Relaxed structures: Ag3SbF12

One point defect at a time was put into Ag3SbF12: F vacancy (site 1 of 6); Ag vacancy (2-fold site); F interstitial. The perfect cell has 32 atoms. Its lattice was held, and the atoms relaxed.

Ag3SbF12 (P-1), relaxed in r2SCAN+D3(BJ):
{"group": "P-1", "cell": {"a": 5.261, "b": 5.685, "c": 7.861, "alpha": 79.69, "beta": 85.93, "gamma": 87.72}, "sites": [["Ag", "1a", 0, 0, 0], ["Ag", "1b", 0, 0, 0.5], ["Ag", "1e", 0.5, 0.5, 0], ["F", "2i", 0.0955, 0.0096, 0.7511], ["F", "2i", 0.1806, 0.6571, 0.0697], ["F", "2i", 0.223, 0.3651, 0.412], ["F", "2i", 0.2994, 0.5229, 0.7048], ["F", "2i", 0.3448, 0.1922, 0.0579], ["F", "2i", 0.3822, 0.8126, 0.4028], ["Sb", "1h", 0.5, 0.5, 0.5]]}

A neutral F vacancy (site 1 of 6) in Ag3SbF12 (P-1), 32-atom cell, spin-polarized, relaxed in r2SCAN:
31
Lattice="-5.218 5.6509 -0.0398 -5.469 -5.7666 -0.1694 0.2369 -4.5933 7.764" pbc="T T T"
Ag -5.298 -0.08 -0.015
F -3.66 1.127 0.272
F -4.223 -1.866 0.435
F -4.205 3.961 0.428
F -8.722 1.129 0.484
F -6.05 -5.584 1.555
F -7.049 -2.762 2.134
F -5.925 0.181 2.148
F -1.62 -2.571 2.241
F -8.644 -0.75 3.043
F -4.076 -3.169 3.194
F -3.222 -0.608 3.185
F -4.018 2.45 3.24
Ag -5.401 -5.115 3.561
Sb -7.971 -2.38 3.737
Sb -2.542 -2.261 3.846
Ag -5.196 0.475 3.961
F -6.503 -7.116 4.386
F -6.427 -1.503 4.42
F -7.282 -4.004 4.462
F -1.892 -3.908 4.558
F -8.894 -2.021 5.342
F -3.477 -1.967 5.461
F -4.268 0.827 5.773
F -6.145 -8.719 6.977
F -1.607 -5.923 6.978
F -6.074 -2.934 7.048
F -6.641 -5.882 7.234
Ag -7.773 -7.556 7.549
Ag -7.641 -1.874 7.608
Ag -4.935 1.028 7.632

A neutral F vacancy (site 1 of 6) in Ag3SbF12 (P-1), 32-atom cell, spin-polarized, relaxed in PBEsol:
31
Lattice="-5.3197 5.6642 -0.1669 -5.5639 -5.7644 -0.0184 0.2281 -4.7893 7.9888" pbc="T T T"
Ag -5.395 -0.063 0.036
F -3.78 1.217 0.161
F -4.198 4.018 0.293
F -8.946 1.17 0.365
F -4.23 -1.804 0.45
F -6.087 -5.601 1.722
F -7.254 -2.795 2.228
F -5.935 0.132 2.157
F -1.697 -2.689 2.356
F -8.869 -0.803 3.192
F -4.106 2.359 3.245
F -3.35 -0.767 3.301
F -4.138 -3.375 3.379
Ag -5.563 -5.247 3.746
Sb -8.144 -2.44 3.864
Sb -2.608 -2.401 3.983
Ag -5.279 0.394 4.004
F -6.59 -1.531 4.511
F -6.667 -7.18 4.632
F -7.406 -4.073 4.569
F -1.873 -4.021 4.709
F -9.046 -2.111 5.498
F -3.516 -2.106 5.623
F -4.418 0.698 5.835
F -6.333 -8.919 7.349
F -1.547 -6.139 7.326
F -6.237 -3.17 7.255
F -6.728 -6.134 7.6
Ag -5.033 0.862 7.718
Ag -7.782 -2.051 7.77
Ag -7.926 -7.736 7.86

A neutral F vacancy (site 1 of 6) in Ag3SbF12 (P-1), 32-atom cell, spin-polarized, relaxed in r2SCAN+D3(BJ):
31
Lattice="-5.1177 5.6057 0.0239 -5.4011 -5.7574 -0.2507 0.2319 -4.4704 7.6213" pbc="T T T"
Ag -5.178 -0.09 -0.046
F -3.536 1.093 0.312
F -4.17 -1.901 0.413
F -8.502 1.065 0.466
F -4.135 3.9 0.524
F -5.945 -5.537 1.51
F -6.893 -2.723 2.049
F -5.84 0.233 2.108
F -1.606 -2.559 2.195
F -8.484 -0.695 2.912
F -4.098 -3.139 3.089
F -3.189 -0.577 3.106
F -3.949 2.502 3.206
Ag -5.341 -5.137 3.559
Sb -7.836 -2.323 3.631
Sb -2.572 -2.249 3.774
Ag -5.116 0.539 3.923
F -6.302 -1.459 4.346
F -7.184 -3.944 4.391
F -1.966 -3.909 4.496
F -1.065 -1.376 4.534
F -8.787 -1.922 5.214
F -3.527 -1.937 5.373
F -4.166 0.877 5.728
F -5.996 -8.565 6.762
F -1.6 -5.757 6.788
F -5.9 -2.798 6.877
F -6.529 -5.739 6.985
Ag -7.633 -7.432 7.337
Ag -10.22 -4.648 7.338
Ag -7.48 -1.784 7.466

A neutral Ag vacancy (2-fold site) in Ag3SbF12 (P-1), 32-atom cell, spin-polarized, relaxed in r2SCAN:
{"group": "P-1", "cell": {"a": 7.692, "b": 7.949, "c": 9.024, "alpha": 70.56, "beta": 66.66, "gamma": 86.21}, "sites": [["Ag", "1h", 0.5, 0.5, 0.5], ["Ag", "2i", 0.2519, 0.7548, 0.9967], ["Ag", "2i", 0.2545, 0.2597, 0.9842], ["F", "2i", 0.0312, 0.2562, 0.5745], ["F", "2i", 0.032, 0.2173, 0.9269], ["F", "2i", 0.0891, 0.2084, 0.2114], ["F", "2i", 0.1883, 0.5432, 0.5783], ["F", "2i", 0.1972, 0.5273, 0.282], ["F", "2i", 0.222, 0.5563, 0.9312], ["F", "2i", 0.2857, 0.9574, 0.0536], ["F", "2i", 0.2952, 0.9705, 0.7155], ["F", "2i", 0.3333, 0.9554, 0.411], ["F", "2i", 0.4341, 0.3136, 0.7428], ["F", "2i", 0.4687, 0.2522, 0.4222], ["F", "2i", 0.4727, 0.2933, 0.0519], ["Sb", "1f", 0.5, 0, 0.5], ["Sb", "1g", 0, 0.5, 0.5]]}

A neutral Ag vacancy (2-fold site) in Ag3SbF12 (P-1), 32-atom cell, spin-polarized, relaxed in PBEsol:
{"group": "P-1", "cell": {"a": 7.772, "b": 8.012, "c": 9.317, "alpha": 69.46, "beta": 65.81, "gamma": 87.19}, "sites": [["Ag", "1h", 0.5, 0.5, 0.5], ["Ag", "2i", 0.2535, 0.7549, 0.9953], ["Ag", "2i", 0.2545, 0.2599, 0.983], ["F", "2i", 0.0283, 0.2553, 0.5695], ["F", "2i", 0.0321, 0.228, 0.9295], ["F", "2i", 0.091, 0.1993, 0.2103], ["F", "2i", 0.1918, 0.5364, 0.2787], ["F", "2i", 0.1947, 0.5424, 0.5687], ["F", "2i", 0.2319, 0.5497, 0.9391], ["F", "2i", 0.2793, 0.9655, 0.0415], ["F", "2i", 0.2953, 0.9563, 0.7185], ["F", "2i", 0.3308, 0.9553, 0.4176], ["F", "2i", 0.4311, 0.3207, 0.7427], ["F", "2i", 0.465, 0.2519, 0.4297], ["F", "2i", 0.4729, 0.2864, 0.045], ["Sb", "1f", 0.5, 0, 0.5], ["Sb", "1g", 0, 0.5, 0.5]]}

A neutral Ag vacancy (2-fold site) in Ag3SbF12 (P-1), 32-atom cell, spin-polarized, relaxed in r2SCAN+D3(BJ):
{"group": "P-1", "cell": {"a": 7.591, "b": 7.898, "c": 8.839, "alpha": 71.13, "beta": 67.14, "gamma": 85.56}, "sites": [["Ag", "1h", 0.5, 0.5, 0.5], ["Ag", "2i", 0.2514, 0.7547, 0.9973], ["Ag", "2i", 0.2539, 0.2588, 0.9856], ["F", "2i", 0.0336, 0.2111, 0.9233], ["F", "2i", 0.0344, 0.2556, 0.5758], ["F", "2i", 0.085, 0.2102, 0.2142], ["F", "2i", 0.1836, 0.5438, 0.5874], ["F", "2i", 0.204, 0.5246, 0.283], ["F", "2i", 0.2157, 0.558, 0.9286], ["F", "2i", 0.2906, 0.9542, 0.0593], ["F", "2i", 0.2946, 0.979, 0.7162], ["F", "2i", 0.3303, 0.9549, 0.4096], ["F", "2i", 0.4372, 0.3113, 0.7433], ["F", "2i", 0.47, 0.2534, 0.417], ["F", "2i", 0.4704, 0.2973, 0.0585], ["Sb", "1f", 0.5, 0, 0.5], ["Sb", "1g", 0, 0.5, 0.5]]}

A neutral F interstitial in Ag3SbF12 (P-1), 32-atom cell, spin-polarized, relaxed in r2SCAN:
33
Lattice="-5.218 5.6509 -0.0398 -5.469 -5.7666 -0.1694 0.2369 -4.5933 7.764" pbc="T T T"
Ag -5.426 -5.705 -0.165
Ag -7.898 2.816 -0.117
F -3.488 1.162 0.141
F -8.948 1.186 0.198
F -4.223 -1.697 0.438
F -4.202 3.875 0.397
F -6.014 -5.569 1.885
F -5.655 0.768 1.881
F -6.418 -2.451 1.994
F -1.822 -2.344 2.379
F -8.599 -3.592 2.846
F -8.235 -0.741 2.818
F -4.013 -3.63 3.026
F -3.832 -0.881 3.169
Sb -7.422 -2.26 3.569
F -5.136 -7.519 3.676
Ag -5.412 -5.596 3.762
Ag -5.062 1.008 3.766
Sb -2.91 -2.374 3.915
F -6.4 -3.761 4.276
F -6.16 -1.09 4.369
F -1.818 -3.801 4.594
F -1.947 -1.097 4.936
F -8.329 -2.267 5.213
F -4.016 -2.524 5.422
F -4.775 -5.471 5.602
F -4.491 1.04 5.695
F -6.161 -8.472 7.124
F -6.127 -2.91 7.093
F -1.405 -5.794 7.347
F -6.872 -5.748 7.402
Ag -7.796 -7.475 7.551
Ag -5.056 -4.602 7.634

A neutral F interstitial in Ag3SbF12 (P-1), 32-atom cell, spin-polarized, relaxed in PBEsol:
33
Lattice="-5.3197 5.6642 -0.1669 -5.5639 -5.7644 -0.0184 0.2281 -4.7893 7.9888" pbc="T T T"
Ag -5.562 -5.696 0.003
Ag -2.765 -2.825 0.018
F -9.198 1.221 0.11
F -3.656 1.216 0.093
F -4.258 3.963 0.285
F -4.321 -1.666 0.441
F -5.64 0.544 1.916
F -6.149 -5.58 2.1
F -6.707 -2.699 2.071
F -1.796 -2.491 2.489
F -8.22 -0.709 2.886
F -8.9 -3.661 3.106
F -4.112 -3.625 3.121
F -3.699 -0.898 3.347
Sb -7.637 -2.318 3.671
F -5.032 -7.39 3.793
Ag -5.182 0.77 3.83
Ag -5.601 -5.573 3.977
Sb -2.889 -2.504 4.037
F -6.176 -1.302 4.387
F -6.641 -3.855 4.457
F -1.856 -4.03 4.644
F -1.786 -1.358 5.081
F -8.452 -2.197 5.37
F -3.99 -2.61 5.564
F -4.934 -5.473 5.817
F -4.723 0.869 5.756
F -6.306 -3.107 7.384
F -6.389 -8.739 7.464
F -6.983 -5.975 7.7
F -1.438 -5.997 7.701
Ag -7.989 -7.66 7.855
Ag -5.201 -4.788 7.871

A neutral F interstitial in Ag3SbF12 (P-1), 32-atom cell, spin-polarized, relaxed in r2SCAN+D3(BJ):
33
Lattice="-5.1177 5.6057 0.0239 -5.4011 -5.7574 -0.2507 0.2319 -4.4704 7.6213" pbc="T T T"
Ag -5.354 -5.703 -0.244
Ag -7.757 2.765 -0.091
F -8.77 1.125 0.245
F -3.373 1.11 0.183
F -4.176 -1.731 0.449
F -4.156 3.791 0.49
F -5.981 -5.508 1.78
F -5.609 0.811 1.85
F -6.287 -2.384 1.932
F -1.764 -2.298 2.311
F -8.453 -3.558 2.72
F -8.126 -0.699 2.725
F -3.946 -3.585 2.941
F -3.787 -0.839 3.065
F -5.082 -7.479 3.54
Sb -7.319 -2.215 3.491
Ag -5.331 -5.544 3.642
Ag -4.968 1.052 3.72
Sb -2.866 -2.316 3.836
F -6.302 -3.715 4.198
F -6.087 -1.034 4.318
F -1.789 -3.731 4.552
F -1.938 -1.014 4.86
F -8.232 -2.251 5.129
F -3.98 -2.463 5.335
F -4.66 -5.421 5.466
F -4.352 1.068 5.639
F -6.028 -8.311 6.882
F -6.003 -2.809 6.919
F -1.411 -5.666 7.146
F -6.811 -5.625 7.196
Ag -7.677 -7.372 7.363
Ag -4.97 -4.506 7.484
